Relaxed point defects in SiC (P63mc)

Each is one defect in a periodic cell, named by the atoms that it adds and removes. Nearby atoms may have rearranged, and its site needn't be the most stable one. Unless it was free, the lattice is the bulk crystal's, which may come from another functional.

Sb in place of one Si atom (C78SbSi77, charge +1), relaxed in r2SCAN:
156
Lattice="10.7639 2.6634 5.0481 6.1508 5.3267 -10.0961 -1.5377 7.9901 10.0961" pbc="T T T"
Si 7.723 6.195 -7.494
C 4.603 6.209 -5.623
C 7.695 6.21 -5.621
C 10.76 6.212 -5.648
Si 4.612 4.432 -5.014
Si 7.689 4.434 -5.011
Si 6.15 7.104 -5.012
Si 9.231 7.103 -5.011
Si 12.293 7.096 -5.022
C 4.615 4.437 -3.122
C 7.689 4.437 -3.12
C 6.15 7.103 -3.122
C 9.228 7.102 -3.121
C 12.302 7.101 -3.125
C 15.379 7.104 -3.127
C 7.692 9.762 -3.124
C 10.763 9.765 -3.127
C 13.841 9.763 -3.128
Si 6.152 3.549 -2.499
Si 3.079 3.552 -2.507
Si 4.614 6.214 -2.497
Si 7.688 6.214 -2.499
Si 10.763 6.213 -2.497
Si 13.836 6.211 -2.499
Si 6.152 8.878 -2.497
Si 9.228 8.876 -2.497
Si 12.295 8.876 -2.497
Si 15.345 8.859 -2.448
C 3.071 3.549 -0.604
C 6.15 3.549 -0.605
C 4.614 6.215 -0.601
C 7.686 6.216 -0.606
C 10.766 6.212 -0.597
C 13.842 6.214 -0.606
C 6.152 8.878 -0.601
C 9.231 8.873 -0.604
C 12.303 8.879 -0.603
C 4.617 11.549 -0.604
C 7.709 11.52 -0.605
C 10.77 11.536 -0.603
C 13.842 11.54 -0.6
Si 3.139 1.775 0.027
Si 4.617 4.441 0.024
Si 7.684 4.442 0.013
Si 10.766 4.438 0.026
Si 1.568 4.492 0.027
Si 3.086 7.116 0.026
Si 6.151 7.103 0.025
Si 9.223 7.102 0.014
Si 12.307 7.104 0.015
Si 4.617 9.765 0.026
Si 7.697 9.752 0.024
Si 10.764 9.762 0.024
Si 13.833 9.768 0.035
Si 6.185 12.378 0.027
Si 9.239 12.422 0.025
Si 12.303 12.426 0.024
C 3.076 1.774 1.923
C 1.536 4.439 1.922
C 4.609 4.44 1.92
C 7.676 4.442 1.907
C 10.767 4.438 1.949
C 3.078 7.104 1.921
C 6.151 7.102 1.922
C 9.218 7.109 1.907
C 12.314 7.111 1.908
C 4.616 9.767 1.922
C 7.688 9.767 1.92
C 10.766 9.764 1.922
C 13.842 9.77 1.926
C 6.153 12.431 1.922
C 9.229 12.427 1.922
C 12.304 12.424 1.92
C 15.377 12.431 1.926
C 0.002 1.776 2.097
Si 9.195 3.532 2.495
Si 6.142 3.55 2.543
Si 4.613 6.217 2.55
Si 7.687 6.216 2.539
Si 10.766 6.252 2.495
Si 3.079 8.878 2.548
Si 6.152 8.878 2.549
Si 9.224 8.886 2.544
Si 12.308 8.887 2.546
Si 10.767 11.539 2.549
Si 12.299 14.194 2.545
Si 3.077 3.553 2.554
Si 1.541 6.223 2.551
Si 4.615 11.538 2.554
Si 7.695 11.538 2.552
Si 13.842 11.543 2.552
Si 9.233 14.2 2.553
C 3.066 3.549 4.448
C 6.119 3.546 4.442
C 9.083 3.469 4.387
C 1.541 6.214 4.444
C 4.611 6.215 4.446
C 7.691 6.212 4.443
C 10.764 6.379 4.387
C 3.078 8.879 4.443
C 6.151 8.879 4.446
C 9.216 8.904 4.442
C 12.313 8.905 4.444
C 4.613 11.543 4.448
C 7.685 11.547 4.448
C 10.761 11.54 4.446
C 13.844 11.549 4.447
C 12.285 14.182 4.444
C -0.002 3.564 4.473
Si 1.54 4.443 5.083
Si 4.596 4.441 5.074
Si 7.626 4.438 5.074
Sb 10.766 4.438 5.076
Si 3.076 7.105 5.073
Si 6.146 7.105 5.074
Si 9.195 7.154 5.073
Si 1.545 9.766 5.063
Si 4.614 9.765 5.072
Si 7.681 9.778 5.074
Si 10.763 9.774 5.073
Si 9.225 12.427 5.075
Si 12.296 12.416 5.075
Si 13.811 15.04 5.075
C 0.007 7.088 6.956
C 3.079 7.101 6.97
C 6.154 7.101 6.969
C 9.229 7.101 6.968
C 1.553 9.768 6.957
C 4.62 9.766 6.967
C 7.69 9.767 6.97
C 10.766 9.766 6.97
C 9.226 12.429 6.972
C 12.303 12.428 6.971
Si 0.036 8.858 7.544
Si 1.547 6.206 7.593
Si 4.616 6.213 7.597
Si 7.687 6.216 7.602
Si 10.764 6.254 7.648
Si 3.089 8.877 7.592
Si 6.154 8.878 7.595
Si 9.227 8.884 7.596
Si 7.689 11.543 7.599
Si 10.764 11.543 7.597
C 0.145 8.797 9.436
C 3.107 8.874 9.491
C 6.16 8.875 9.491
C 9.229 8.877 9.49
C 7.69 11.541 9.499
C 10.765 11.541 9.498
Si 9.221 7.107 10.13
Si 4.632 9.765 10.12
Si 7.692 9.759 10.111
Si 10.767 9.76 10.11
C 4.616 9.764 12.018
C 7.688 9.752 12.005
Si 9.229 8.877 12.638

Sb in place of one Si atom (C32SbSi31, charge +1), loosely relaxed in HSE06:
64
Lattice="7.6885 2.6634 -5.0481 -1.5377 7.9901 -5.0481 7.6885 2.6634 5.0481" pbc="T T T"
C 4.612 9.774 -8.182
C 7.689 9.769 -8.178
Si 3.079 8.874 -7.554
Si 6.147 8.885 -7.553
C 4.62 6.21 -5.653
C 7.684 6.362 -5.707
C 3.102 8.871 -5.66
C 6.149 8.903 -5.66
C 9.236 8.893 -5.659
C 10.755 11.525 -5.66
Si 4.558 4.438 -5.025
Sb 7.688 4.438 -5.023
Si 0.03 7.056 -5.025
Si 3.08 7.099 -5.03
Si 6.123 7.149 -5.025
Si 9.248 7.145 -5.028
Si 4.618 9.766 -5.025
Si 7.694 9.761 -5.025
Si 10.763 9.766 -5.029
Si 12.275 12.388 -5.027
C 1.543 4.446 -3.139
C 4.611 4.439 -3.13
C 10.761 4.436 -3.13
C 3.075 7.102 -3.137
C 6.148 7.103 -3.13
C 9.217 7.098 -3.134
C 12.284 7.108 -3.138
C 4.61 9.757 -3.139
C 7.69 9.753 -3.137
C 10.762 9.766 -3.133
C 13.824 9.777 -3.138
C 7.685 4.44 -2.967
Si 6.117 3.537 -2.455
Si 9.254 3.535 -2.454
Si 3.07 3.55 -2.504
Si 1.545 6.216 -2.505
Si 4.608 6.217 -2.503
Si 7.683 6.249 -2.455
Si 10.755 6.213 -2.505
Si 3.077 8.87 -2.506
Si 6.149 8.882 -2.504
Si 9.231 8.875 -2.505
Si 12.297 8.88 -2.505
C 1.67 0.811 -0.659
C 13.708 6.143 -0.66
C 3.068 3.546 -0.606
C 9.234 3.546 -0.578
C 6.134 3.551 -0.579
C 4.609 6.216 -0.61
C 7.679 6.227 -0.579
C 10.741 6.203 -0.612
C 6.151 8.886 -0.606
C 9.245 8.857 -0.611
Si 3.13 1.772 0.023
Si 4.6 4.447 0.023
Si 7.684 4.441 0.029
Si 10.771 4.436 0.023
Si 6.136 7.108 0.023
Si 9.227 7.097 0.022
C 7.685 4.44 1.946
C 10.775 4.444 1.91
Si 6.118 3.537 2.5
Si 9.254 3.534 2.499
Si 7.684 6.249 2.5

Sb in place of one Si atom (C32SbSi31, atomic moments summing to 0.3 μB), relaxed in HSE06:
64
Lattice="7.6885 2.6634 -5.0481 -1.5377 7.9901 -5.0481 7.6885 2.6634 5.0481" pbc="T T T"
C 4.605 9.771 -8.181
C 7.684 9.765 -8.182
Si 3.067 8.871 -7.552
Si 6.147 8.877 -7.556
C 4.614 6.208 -5.658
C 7.68 6.406 -5.72
C 3.105 8.87 -5.661
C 6.14 8.906 -5.667
C 9.235 8.893 -5.661
C 10.747 11.515 -5.661
Sb 7.682 4.432 -5.049
Si 3.072 7.097 -5.032
Si 9.237 7.148 -5.03
Si 6.122 7.154 -5.034
Si 4.615 9.77 -5.031
Si 7.688 9.753 -5.033
Si 10.759 9.762 -5.032
Si 12.259 12.387 -5.031
C 1.54 4.443 -3.146
C 4.603 4.437 -3.135
C 10.754 4.432 -3.134
C 3.066 7.102 -3.136
C 6.141 7.102 -3.136
C 9.212 7.097 -3.132
C 12.274 7.112 -3.147
C 7.68 9.746 -3.146
C 4.605 9.751 -3.147
C 10.754 9.764 -3.133
C 13.813 9.775 -3.147
C 7.679 4.438 -2.957
Si 3.063 3.547 -2.512
Si 6.115 3.541 -2.459
Si 9.243 3.533 -2.46
Si -0.011 3.6 -2.542
Si 1.533 6.208 -2.503
Si 4.603 6.214 -2.511
Si 7.673 6.241 -2.459
Si 10.757 6.208 -2.508
Si 3.072 8.876 -2.503
Si 6.141 8.879 -2.51
Si 9.221 8.879 -2.504
Si 12.29 8.879 -2.51
C 1.708 0.785 -0.676
C 13.658 6.116 -0.672
C 3.06 3.543 -0.613
C 9.227 3.544 -0.58
C 6.126 3.555 -0.58
C 4.602 6.214 -0.621
C 7.667 6.225 -0.58
C 10.726 6.2 -0.62
C 9.241 8.847 -0.613
C 6.143 8.886 -0.611
Si 3.128 1.763 0.017
Si 4.593 4.449 0.017
Si 7.674 4.441 0.033
Si 10.768 4.436 0.015
Si 6.126 7.105 0.016
Si 9.217 7.09 0.018
Si 12.233 7.092 0.015
Si 7.719 9.718 0.016
C 10.771 4.444 1.902
C 7.676 4.437 1.963
Si 6.094 3.525 2.507
Si 9.262 3.524 2.501

Sb in place of one Si atom (C32SbSi31, charge -1), loosely relaxed in HSE06:
64
Lattice="7.6885 2.6634 -5.0481 -1.5377 7.9901 -5.0481 7.6885 2.6634 5.0481" pbc="T T T"
C 4.602 9.78 -8.166
C 7.685 9.774 -8.172
Si 3.062 8.88 -7.535
Si 6.148 8.886 -7.545
C 7.676 6.493 -5.723
C 6.135 8.927 -5.66
C 4.614 6.214 -5.644
C 3.122 8.88 -5.648
C 9.243 8.908 -5.65
C 10.743 11.51 -5.649
Sb 7.686 4.434 -5.078
Si 0.042 7.058 -5.025
Si 3.069 7.106 -5.023
Si 6.123 7.176 -5.025
Si 9.229 7.165 -5.02
Si 4.618 9.785 -5.019
Si 7.689 9.756 -5.025
Si 10.759 9.768 -5.019
Si 12.246 12.394 -5.02
C 4.598 4.446 -3.124
C 10.755 4.438 -3.124
C 1.541 4.45 -3.137
C 3.062 7.11 -3.124
C 6.137 7.111 -3.124
C 9.208 7.105 -3.118
C 12.265 7.124 -3.14
C 7.678 9.745 -3.141
C 4.605 9.756 -3.138
C 10.753 9.772 -3.118
C 13.804 9.786 -3.138
C 7.674 4.448 -2.927
Si 9.233 3.547 -2.452
Si -0.015 3.627 -2.517
Si 3.06 3.554 -2.501
Si 1.527 6.212 -2.488
Si 4.6 6.222 -2.503
Si 10.756 6.214 -2.497
Si 3.072 8.889 -2.488
Si 6.14 8.889 -2.5
Si 9.217 8.889 -2.487
Si 12.288 8.885 -2.495
Si 6.119 3.556 -2.447
Si 7.668 6.241 -2.447
C 1.794 0.743 -0.692
C 13.58 6.082 -0.679
C 9.228 3.55 -0.567
C 3.056 3.551 -0.601
C 6.119 3.568 -0.564
C 4.6 6.223 -0.613
C 7.657 6.235 -0.564
C 10.709 6.205 -0.612
C 9.246 8.838 -0.6
C 6.14 8.897 -0.601
Si 3.137 1.762 0.023
Si 7.67 4.449 0.05
Si 10.771 4.443 0.022
Si 4.589 4.46 0.027
Si 6.12 7.114 0.027
Si 9.209 7.09 0.03
Si 12.22 7.089 0.023
C 10.777 4.458 1.906
C 7.674 4.445 2.003
Si 6.073 3.524 2.53
Si 9.284 3.519 2.52

N in place of one Si atom (C32NSi31, charge +1), loosely relaxed in r2SCAN:
64
Lattice="7.6885 2.6634 -5.0481 -1.5377 7.9901 -5.0481 7.6885 2.6634 5.0481" pbc="T T T"
C 4.611 9.748 -8.169
C 7.679 9.757 -8.173
Si 3.058 8.875 -7.548
Si 6.153 8.861 -7.54
C 4.592 6.226 -5.653
C 7.69 5.998 -5.586
C 6.16 8.831 -5.645
C 9.204 8.848 -5.648
C 3.026 8.885 -5.649
C 10.777 11.574 -5.649
N 7.693 4.436 -5.035
Si 4.652 4.478 -5.004
Si 6.135 7.047 -5.003
Si -0.055 7.118 -5.005
Si 3.055 7.115 -5.012
Si 9.242 7.057 -5.002
Si 4.604 9.759 -5.03
Si 7.679 9.766 -5.028
Si 10.765 9.764 -5.019
Si 12.346 12.437 -5.002
C 7.688 4.439 -3.346
C 1.524 4.43 -3.118
C 4.607 4.446 -3.125
C 10.766 4.451 -3.125
C 3.068 7.105 -3.115
C 6.14 7.104 -3.125
C 9.238 7.112 -3.121
C 12.32 7.097 -3.115
C 4.613 9.781 -3.117
C 7.679 9.785 -3.117
C 10.76 9.768 -3.127
C 13.852 9.751 -3.115
Si 6.143 3.541 -2.563
Si 9.235 3.546 -2.56
Si 7.692 6.225 -2.562
Si 3.072 3.552 -2.502
Si 1.529 6.207 -2.497
Si 4.607 6.217 -2.487
Si 10.778 6.221 -2.493
Si 3.076 8.887 -2.498
Si 6.148 8.879 -2.501
Si 9.219 8.894 -2.5
Si 12.298 8.879 -2.501
C 6.176 3.547 -0.649
C 3.091 3.559 -0.607
C 9.219 3.555 -0.647
C 4.616 6.212 -0.595
C 7.704 6.192 -0.648
C 10.807 6.229 -0.598
C 6.15 8.86 -0.606
C 9.196 8.917 -0.601
C 1.343 0.999 -0.537
C 14.027 6.32 -0.538
Si 3.033 1.814 0.044
Si 4.633 4.436 0.02
Si 7.696 4.432 -0.009
Si 10.759 4.446 0.02
Si 6.163 7.086 0.02
Si 9.226 7.113 0.017
C 7.687 4.44 1.876
C 10.742 4.436 1.931
Si 6.192 3.574 2.55
Si 9.182 3.576 2.55
Si 7.688 6.167 2.551

N in place of one Si atom (C32NSi31, charge -1), loosely relaxed in r2SCAN:
64
Lattice="7.6885 2.6634 -5.0481 -1.5377 7.9901 -5.0481 7.6885 2.6634 5.0481" pbc="T T T"
C 4.608 9.742 -8.202
C 7.672 9.774 -8.166
Si 3.067 8.883 -7.556
Si 6.146 8.863 -7.551
C 4.588 6.194 -5.658
C 6.181 8.809 -5.654
C 3.071 8.876 -5.662
C 10.728 11.494 -5.65
C 9.21 8.859 -5.647
C 7.783 6.039 -5.539
Si 4.632 9.742 -5.055
Si 12.257 12.439 -5.06
Si 6.165 7 -5.01
Si 3.062 7.104 -5.025
Si 9.252 7.087 -5
Si -0.087 7.174 -5.005
Si 10.747 9.744 -5.024
Si 7.683 9.759 -5.02
N 8.223 4.746 -4.809
C 7.809 4.51 -3.353
C 4.599 4.441 -3.16
C 12.298 7.106 -3.164
C 4.618 9.749 -3.164
C 1.507 4.427 -3.107
C 10.794 4.453 -3.117
C 3.063 7.094 -3.129
C 6.148 7.091 -3.124
C 9.238 7.135 -3.115
C 13.851 9.746 -3.106
C 7.677 9.791 -3.102
C 10.758 9.767 -3.125
Si 6.186 3.563 -2.662
Si 3.078 3.555 -2.507
Si 9.254 3.569 -2.524
Si 1.521 6.207 -2.495
Si 4.607 6.203 -2.51
Si 7.711 6.233 -2.521
Si 10.77 6.229 -2.489
Si 3.085 8.875 -2.494
Si 6.139 8.877 -2.503
Si 9.217 8.903 -2.487
Si 12.296 8.865 -2.503
Si -0.004 3.48 -2.449
C 6.188 3.541 -0.689
C 13.642 6.097 -0.675
C 9.206 3.547 -0.623
C 3.098 3.562 -0.613
C 4.607 6.211 -0.613
C 7.664 6.2 -0.62
C 10.695 6.234 -0.596
C 6.123 8.87 -0.605
C 9.169 8.934 -0.59
C 1.435 1.055 -0.493
Si 3.088 1.807 0.043
Si 4.638 4.433 -0.007
Si 7.678 4.431 0.012
Si 10.743 4.44 0.019
Si 6.14 7.096 0.022
Si 9.176 7.122 0.032
Si 12.292 7.061 -0.015
C 7.649 4.419 1.906
C 10.736 4.437 1.932
Si 6.112 3.523 2.592
Si 9.164 3.59 2.595

N in place of one Si atom (C32NSi31, charge -3), loosely relaxed in r2SCAN:
64
Lattice="7.6885 2.6634 -5.0481 -1.5377 7.9901 -5.0481 7.6885 2.6634 5.0481" pbc="T T T"
C 4.597 9.752 -8.176
C 7.667 9.774 -8.169
Si 3.065 8.88 -7.541
Si 6.14 8.869 -7.546
C 7.802 6.08 -5.725
C 4.573 6.191 -5.651
C 6.178 8.805 -5.649
C 9.232 8.842 -5.643
C 3.065 8.877 -5.645
C 10.747 11.504 -5.649
N 8.549 4.933 -5.127
Si 6.19 6.967 -5.025
Si 9.247 7.009 -5.032
Si 3.05 7.11 -5.028
Si -0.101 7.214 -5.024
Si 4.615 9.722 -5.014
Si 7.699 9.727 -5.018
Si 10.751 9.745 -5.029
Si 12.268 12.471 -5.045
C 1.536 4.445 -3.144
C 4.607 4.434 -3.145
C 10.749 4.439 -3.13
C 3.059 7.093 -3.127
C 6.146 7.083 -3.125
C 9.202 7.097 -3.131
C 12.279 7.11 -3.139
C 4.608 9.737 -3.136
C 7.669 9.757 -3.123
C 10.746 9.761 -3.127
C 13.82 9.76 -3.122
C 7.66 4.424 -2.785
Si 6.159 3.549 -2.494
Si 3.085 3.565 -2.515
Si 9.182 3.568 -2.475
Si 1.516 6.208 -2.491
Si 4.61 6.199 -2.51
Si 7.674 6.167 -2.477
Si 10.743 6.215 -2.496
Si 3.062 8.876 -2.496
Si 6.131 8.861 -2.497
Si 9.201 8.877 -2.501
Si 12.284 8.867 -2.493
C 1.483 1.055 -0.675
C 13.668 6.121 -0.68
C 6.12 3.492 -0.572
C 9.258 3.506 -0.571
C 3.138 3.592 -0.637
C 4.619 6.212 -0.608
C 10.7 6.231 -0.604
C 7.661 6.258 -0.574
C 6.112 8.881 -0.602
C 9.163 8.945 -0.604
Si 7.676 4.422 -0.073
Si 3.021 1.841 0.014
Si 4.635 4.433 0.027
Si 10.759 4.435 0.018
Si 6.135 7.12 0.032
Si 9.182 7.141 0.024
Si 12.312 7.058 -0.005
C 7.658 4.423 1.859
C 10.763 4.452 1.904
Si 9.196 3.576 2.507
Si 7.69 6.179 2.507
Si 6.127 3.535 2.586

N in place of one Si atom (C32NSi31, charge -2, atomic moments summing to 0.4 μB), loosely relaxed in r2SCAN:
64
Lattice="7.6885 2.6634 -5.0481 -1.5377 7.9901 -5.0481 7.6885 2.6634 5.0481" pbc="T T T"
C 4.608 9.756 -8.195
C 7.68 9.765 -8.169
Si 6.144 8.866 -7.553
Si 3.065 8.885 -7.548
C 4.593 6.202 -5.658
C 6.158 8.839 -5.658
C 3.074 8.885 -5.655
C 7.726 6.158 -5.607
C 9.223 8.855 -5.644
C 10.74 11.494 -5.647
Si 12.27 12.453 -5.059
Si 6.168 7.032 -5.025
Si 3.06 7.106 -5.031
Si 9.226 7.064 -5.007
Si -0.053 7.159 -5.018
Si 7.684 9.747 -5.024
Si 10.747 9.747 -5.027
Si 4.621 9.756 -5.048
N 8.274 4.78 -4.789
C 4.604 4.44 -3.153
C 7.769 4.487 -3.243
C 12.291 7.11 -3.158
C 4.616 9.752 -3.16
C 1.517 4.425 -3.118
C 10.783 4.442 -3.116
C 3.063 7.094 -3.131
C 6.145 7.096 -3.13
C 9.228 7.125 -3.119
C 7.674 9.772 -3.122
C 10.754 9.769 -3.126
C 13.834 9.753 -3.126
Si 6.188 3.57 -2.617
Si -0.008 3.505 -2.454
Si 3.075 3.552 -2.504
Si 9.233 3.564 -2.515
Si 1.524 6.199 -2.491
Si 4.608 6.206 -2.513
Si 7.699 6.215 -2.517
Si 10.762 6.222 -2.492
Si 3.084 8.877 -2.493
Si 6.139 8.877 -2.504
Si 9.212 8.894 -2.488
Si 12.293 8.871 -2.504
C 6.168 3.55 -0.659
C 13.626 6.095 -0.689
C 1.521 0.948 -0.563
C 9.216 3.537 -0.61
C 3.091 3.559 -0.612
C 4.606 6.213 -0.616
C 7.661 6.208 -0.612
C 10.7 6.223 -0.597
C 6.133 8.876 -0.606
C 9.189 8.9 -0.592
Si 3.057 1.796 0.038
Si 4.625 4.437 0
Si 7.677 4.43 0.014
Si 10.751 4.434 0.02
Si 6.139 7.101 0.02
Si 9.185 7.106 0.029
Si 12.3 7.064 -0.013
C 7.66 4.423 1.91
C 10.745 4.441 1.924
Si 6.116 3.529 2.59
Si 9.189 3.571 2.593

N in place of one Si atom (C32NSi31, atomic moments summing to 0.6 μB), loosely relaxed in r2SCAN:
64
Lattice="7.6885 2.6634 -5.0481 -1.5377 7.9901 -5.0481 7.6885 2.6634 5.0481" pbc="T T T"
C 4.615 9.751 -8.19
C 7.68 9.77 -8.166
Si 3.066 8.884 -7.554
Si 6.155 8.865 -7.545
C 4.602 6.204 -5.656
C 3.058 8.877 -5.659
C 10.737 11.517 -5.652
C 6.178 8.818 -5.65
C 9.211 8.857 -5.647
C 7.77 6.023 -5.541
Si 6.165 7.021 -5.003
Si 3.067 7.107 -5.02
Si 9.257 7.09 -5
Si -0.067 7.16 -5.001
Si 4.626 9.744 -5.05
Si 7.684 9.764 -5.02
Si 10.754 9.752 -5.021
Si 12.28 12.414 -5.038
N 7.964 4.594 -4.91
C 7.772 4.487 -3.355
C 12.3 7.107 -3.153
C 4.613 9.752 -3.155
C 1.519 4.429 -3.109
C 4.61 4.443 -3.146
C 10.786 4.455 -3.12
C 3.069 7.095 -3.125
C 6.15 7.099 -3.121
C 9.24 7.131 -3.116
C 13.857 9.75 -3.106
C 7.681 9.794 -3.103
C 10.763 9.772 -3.124
Si 6.18 3.56 -2.614
Si 0.005 3.491 -2.46
Si 3.08 3.555 -2.502
Si 9.249 3.563 -2.536
Si 1.527 6.208 -2.496
Si 4.613 6.211 -2.501
Si 7.708 6.23 -2.538
Si 10.77 6.229 -2.493
Si 3.08 8.873 -2.499
Si 6.145 8.88 -2.503
Si 9.221 8.904 -2.489
Si 12.301 8.873 -2.503
C 6.186 3.544 -0.67
C 13.675 6.117 -0.67
C 3.102 3.567 -0.608
C 9.209 3.55 -0.63
C 4.614 6.218 -0.605
C 7.681 6.201 -0.631
C 10.727 6.229 -0.599
C 6.139 8.875 -0.606
C 9.184 8.928 -0.592
C 1.412 1.052 -0.493
Si 3.084 1.814 0.044
Si 4.639 4.441 0.001
Si 7.686 4.435 0.007
Si 10.743 4.44 0.021
Si 6.155 7.096 0.024
Si 9.193 7.119 0.029
Si 12.284 7.093 0.01
C 7.659 4.425 1.905
C 10.739 4.439 1.933
Si 6.128 3.533 2.549
Si 9.173 3.59 2.586

N in place of one Si atom (C32NSi31, charge +1), relaxed in HSE06:
64
Lattice="7.6885 2.6634 -5.0481 -1.5377 7.9901 -5.0481 7.6885 2.6634 5.0481" pbc="T T T"
C 4.61 9.752 -8.171
C 7.677 9.759 -8.176
Si 3.059 8.873 -7.548
Si 6.151 8.863 -7.54
C 7.69 5.996 -5.584
C 4.597 6.224 -5.649
C 6.159 8.833 -5.646
C 3.026 8.882 -5.648
C 9.204 8.85 -5.65
C 10.777 11.574 -5.648
N 7.692 4.436 -5.035
Si 4.653 4.474 -5.005
Si -0.053 7.122 -5.009
Si 3.056 7.111 -5.015
Si 6.141 7.05 -5.006
Si 9.236 7.061 -5.006
Si 4.603 9.758 -5.032
Si 7.679 9.764 -5.028
Si 10.764 9.765 -5.021
Si 12.344 12.44 -5.007
C 7.688 4.438 -3.348
C 1.523 4.431 -3.118
C 4.607 4.445 -3.124
C 10.763 4.45 -3.128
C 3.068 7.107 -3.117
C 6.142 7.103 -3.125
C 9.238 7.11 -3.122
C 12.32 7.097 -3.115
C 4.613 9.781 -3.119
C 7.679 9.785 -3.116
C 10.761 9.766 -3.128
C 13.853 9.751 -3.115
Si 6.147 3.545 -2.561
Si 9.23 3.548 -2.558
Si 7.692 6.22 -2.562
Si 3.07 3.552 -2.501
Si 1.528 6.208 -2.499
Si 4.608 6.217 -2.487
Si 10.778 6.219 -2.49
Si 3.076 8.889 -2.498
Si 6.147 8.88 -2.502
Si 9.22 8.893 -2.501
Si 12.299 8.879 -2.499
C 6.178 3.546 -0.647
C 3.088 3.561 -0.602
C 9.219 3.553 -0.645
C 4.616 6.211 -0.594
C 7.706 6.194 -0.648
C 10.807 6.228 -0.596
C 6.15 8.86 -0.604
C 9.195 8.915 -0.601
C 1.342 1.001 -0.534
C 14.027 6.321 -0.536
Si 3.032 1.811 0.039
Si 4.635 4.435 0.02
Si 7.697 4.435 -0.009
Si 10.758 4.445 0.02
Si 6.164 7.084 0.02
Si 9.229 7.113 0.018
C 7.686 4.439 1.88
C 10.743 4.436 1.932
Si 6.189 3.572 2.555
Si 9.184 3.575 2.555
Si 7.689 6.169 2.554

N in place of one Si atom (C32NSi31, atomic moments summing to 0.6 μB), loosely relaxed in HSE06:
64
Lattice="7.6885 2.6634 -5.0481 -1.5377 7.9901 -5.0481 7.6885 2.6634 5.0481" pbc="T T T"
C 4.614 9.753 -8.19
C 7.679 9.772 -8.165
Si 3.066 8.881 -7.556
Si 6.154 8.864 -7.545
C 4.602 6.206 -5.655
C 3.062 8.88 -5.66
C 10.737 11.511 -5.652
C 6.175 8.818 -5.649
C 9.207 8.856 -5.648
C 7.768 6.02 -5.537
Si 4.627 9.749 -5.052
Si 6.169 7.021 -5.006
Si 3.065 7.109 -5.023
Si 9.253 7.088 -5.005
Si -0.062 7.162 -5.002
Si 10.752 9.745 -5.025
Si 7.681 9.765 -5.02
Si 12.276 12.41 -5.039
N 7.96 4.592 -4.906
C 7.773 4.488 -3.349
C 12.3 7.107 -3.155
C 4.617 9.755 -3.158
C 1.516 4.427 -3.111
C 4.611 4.446 -3.145
C 10.787 4.455 -3.12
C 3.066 7.099 -3.126
C 6.152 7.099 -3.122
C 9.242 7.13 -3.118
C 13.859 9.749 -3.107
C 7.681 9.793 -3.103
C 10.765 9.77 -3.127
Si 6.182 3.563 -2.616
Si 0.004 3.493 -2.453
Si 3.079 3.556 -2.505
Si 9.248 3.566 -2.534
Si 1.526 6.206 -2.499
Si 4.611 6.216 -2.503
Si 7.709 6.23 -2.536
Si 10.771 6.229 -2.492
Si 3.084 8.877 -2.5
Si 6.146 8.88 -2.502
Si 9.223 8.903 -2.49
Si 12.303 8.873 -2.504
C 6.187 3.547 -0.674
C 13.671 6.115 -0.671
C 3.101 3.564 -0.609
C 9.213 3.552 -0.626
C 4.616 6.215 -0.607
C 7.679 6.196 -0.628
C 10.723 6.232 -0.597
C 6.14 8.878 -0.602
C 9.185 8.928 -0.593
C 1.409 1.053 -0.489
Si 3.082 1.809 0.041
Si 4.639 4.439 -0.002
Si 7.686 4.431 0.013
Si 10.748 4.443 0.02
Si 6.155 7.096 0.023
Si 9.189 7.121 0.027
Si 12.28 7.094 0.01
C 7.664 4.425 1.913
C 10.74 4.439 1.932
Si 6.127 3.534 2.546
Si 9.18 3.587 2.593

N in place of one Si atom (C32NSi31, charge -1), relaxed in HSE06:
64
Lattice="7.6885 2.6634 -5.0481 -1.5377 7.9901 -5.0481 7.6885 2.6634 5.0481" pbc="T T T"
C 4.608 9.747 -8.201
C 7.674 9.775 -8.167
Si 3.067 8.885 -7.555
Si 6.146 8.865 -7.55
C 4.589 6.196 -5.657
C 6.179 8.81 -5.653
C 3.072 8.88 -5.659
C 9.21 8.855 -5.646
C 10.728 11.489 -5.648
C 7.778 6.036 -5.542
Si 4.633 9.746 -5.056
Si 12.256 12.437 -5.062
Si 6.168 7.001 -5.012
Si 3.062 7.106 -5.025
Si 9.246 7.082 -5.003
Si -0.083 7.172 -5.007
Si 10.746 9.74 -5.025
Si 7.683 9.757 -5.02
N 8.223 4.746 -4.809
C 7.811 4.506 -3.354
C 4.601 4.441 -3.156
C 12.297 7.109 -3.162
C 4.618 9.751 -3.165
C 1.508 4.427 -3.109
C 10.793 4.451 -3.118
C 3.062 7.096 -3.128
C 6.15 7.091 -3.124
C 9.239 7.133 -3.116
C 13.852 9.749 -3.107
C 7.677 9.792 -3.102
C 10.759 9.769 -3.124
Si 6.19 3.567 -2.661
Si 3.077 3.554 -2.507
Si 9.252 3.569 -2.519
Si 1.521 6.206 -2.496
Si 4.607 6.205 -2.511
Si 7.712 6.228 -2.526
Si 10.771 6.227 -2.488
Si 3.087 8.877 -2.492
Si 6.139 8.877 -2.504
Si 9.218 8.902 -2.489
Si 12.297 8.868 -2.503
Si -0.004 3.484 -2.45
C 6.188 3.543 -0.69
C 13.634 6.095 -0.676
C 9.209 3.547 -0.617
C 3.098 3.563 -0.612
C 4.608 6.209 -0.612
C 7.664 6.199 -0.624
C 10.691 6.235 -0.595
C 6.125 8.87 -0.605
C 9.172 8.934 -0.592
C 1.433 1.052 -0.49
Si 3.082 1.805 0.041
Si 4.639 4.432 -0.006
Si 7.679 4.43 0.012
Si 10.746 4.442 0.018
Si 6.142 7.094 0.022
Si 9.173 7.123 0.03
Si 12.287 7.062 -0.014
C 7.652 4.42 1.908
C 10.734 4.436 1.932
Si 6.111 3.524 2.591
Si 9.165 3.589 2.599
